Relaxed structures: Im-3m Li(110) on P63/mmc TaS2(0001)

10 cells of Li(110) on 9 of TaS2(0001), with [1-13] along [1-100]; the film is strained by +1.4% and −0.6% in the plane and −0.4% along its normal. The learned potential PET-MAD placed the film on the substrate, for up to three pairs of terminations. DFT then relaxed up to 6 Å on each side of the interface, with the rest of the substrate held and the rest of the film rigid, and the same atoms of each slab alone.

The interface (Li50S36Ta18), relaxed in r2SCAN+rVV10:
104
Lattice="0 5.7538 0 -14.9488 -2.8769 0 0 0 33.6" pbc="T T F"
S -11.632 -0.953 6.506
S -8.31 -0.953 6.506
S -4.988 -0.953 6.506
S -13.293 1.924 6.506
S -9.971 1.924 6.506
S -6.649 1.924 6.506
S -3.327 1.924 6.506
S -0.005 1.924 6.506
S -1.666 4.801 6.506
Ta -13.291 0.008 8.066
Ta -9.969 0.008 8.066
Ta -6.647 0.008 8.066
Ta -3.325 0.008 8.066
Ta -0.003 0.008 8.066
Ta -11.63 2.885 8.066
Ta -8.308 2.885 8.066
Ta -4.986 2.885 8.066
Ta -1.664 2.885 8.066
S -11.628 -0.948 9.611
S -8.306 -0.948 9.611
S -4.984 -0.948 9.611
S -13.289 1.929 9.611
S -9.967 1.929 9.611
S -6.645 1.929 9.611
S -3.323 1.929 9.611
S -0.001 1.929 9.611
S -1.662 4.806 9.611
S -13.3 -1.892 12.542
S -9.945 -1.895 12.507
S -11.622 0.984 12.511
S -8.275 0.975 12.519
S -6.604 3.841 12.546
S -4.941 0.961 12.59
S -1.668 0.975 12.634
S -3.298 3.842 12.633
S -0.028 3.854 12.588
Ta -9.95 0.027 14.026
Ta -11.6 2.907 14.027
Ta -8.294 2.896 14.038
Ta -14.919 -2.86 14.107
Ta -13.263 0.039 14.053
Ta -6.64 0.006 14.065
Ta -4.982 2.879 14.108
Ta -3.316 -0.006 14.156
Ta -1.644 2.886 14.162
S -13.216 -1.864 15.648
S -9.949 -1.882 15.64
S -11.589 1.003 15.644
S -8.313 0.986 15.65
S -14.87 0.977 15.719
S -5.023 0.958 15.711
S -6.668 3.849 15.682
S -1.622 0.946 15.762
S -3.361 3.796 15.805
Li -1.585 4.663 17.027
Li -9.969 0.04 17.13
Li -11.574 2.935 17.132
Li -8.345 2.899 17.144
Li -6.783 -0.001 17.162
Li -13.202 0.118 17.158
Li -5.167 2.806 17.22
Li -14.648 -2.456 17.3
Li -3.925 -0.205 17.384
Li -2.277 2.231 17.53
Li -0.169 2.954 19.821
Li -9.096 -1.172 19.918
Li -12.079 -0.622 19.927
Li -1.613 0.338 19.912
Li -7.567 1.453 19.908
Li -10.55 1.957 19.919
Li -3.171 3.622 19.945
Li -6.12 4.122 19.902
Li -4.582 1.004 19.956
Li -13.532 2.573 19.964
Li -11.333 -2.12 22.391
Li -14.322 -1.544 22.391
Li -3.858 -0.681 22.391
Li -6.848 -0.106 22.391
Li -9.838 0.47 22.391
Li -12.828 1.045 22.391
Li -2.363 1.908 22.391
Li -5.353 2.483 22.391
Li -8.343 3.059 22.391
Li -0.869 4.497 22.391
Li -9.089 -1.111 24.801
Li -12.079 -0.535 24.801
Li -1.615 0.328 24.801
Li -4.605 0.903 24.801
Li -7.594 1.479 24.801
Li -10.584 2.054 24.801
Li -13.574 2.63 24.801
Li -0.12 2.917 24.801
Li -3.11 3.493 24.801
Li -6.099 4.068 24.801
Li -11.331 -2.115 27.156
Li -14.321 -1.54 27.156
Li -3.857 -0.677 27.156
Li -6.847 -0.102 27.156
Li -9.836 0.474 27.156
Li -12.826 1.049 27.156
Li -2.362 1.912 27.156
Li -5.352 2.488 27.156
Li -8.341 3.063 27.156
Li -0.867 4.501 27.156

The strained slab of Im-3m Li(110) alone (Li50), relaxed in r2SCAN+rVV10:
50
Lattice="0 5.7538 0 -14.9488 -2.8769 0 0 0 23.04" pbc="T T F"
Li -11.324 -2.128 6.758
Li -14.314 -1.552 6.758
Li -3.85 -0.689 6.758
Li -6.84 -0.114 6.758
Li -9.829 0.461 6.758
Li -12.819 1.037 6.758
Li -2.355 1.9 6.758
Li -5.345 2.475 6.758
Li -8.335 3.05 6.758
Li -0.86 4.489 6.758
Li -9.081 -1.122 9.112
Li -12.07 -0.547 9.112
Li -1.606 0.316 9.112
Li -4.596 0.892 9.112
Li -7.586 1.467 9.112
Li -10.576 2.042 9.112
Li -13.565 2.618 9.112
Li -0.111 2.905 9.112
Li -3.101 3.481 9.112
Li -6.091 4.056 9.112
Li -11.325 -2.132 11.517
Li -14.315 -1.557 11.517
Li -3.851 -0.694 11.517
Li -6.841 -0.119 11.517
Li -9.83 0.457 11.517
Li -12.82 1.032 11.517
Li -2.356 1.895 11.517
Li -5.346 2.47 11.517
Li -8.335 3.046 11.517
Li -0.861 4.484 11.517
Li -9.082 -1.123 13.926
Li -12.071 -0.548 13.926
Li -1.607 0.315 13.926
Li -4.597 0.89 13.926
Li -7.587 1.466 13.926
Li -10.577 2.041 13.926
Li -13.566 2.617 13.926
Li -0.112 2.904 13.926
Li -3.102 3.48 13.926
Li -6.092 4.055 13.926
Li -11.324 -2.128 16.282
Li -14.313 -1.553 16.282
Li -3.849 -0.69 16.282
Li -6.839 -0.115 16.282
Li -9.829 0.461 16.282
Li -12.819 1.036 16.282
Li -2.354 1.899 16.282
Li -5.344 2.475 16.282
Li -8.334 3.05 16.282
Li -0.86 4.488 16.282
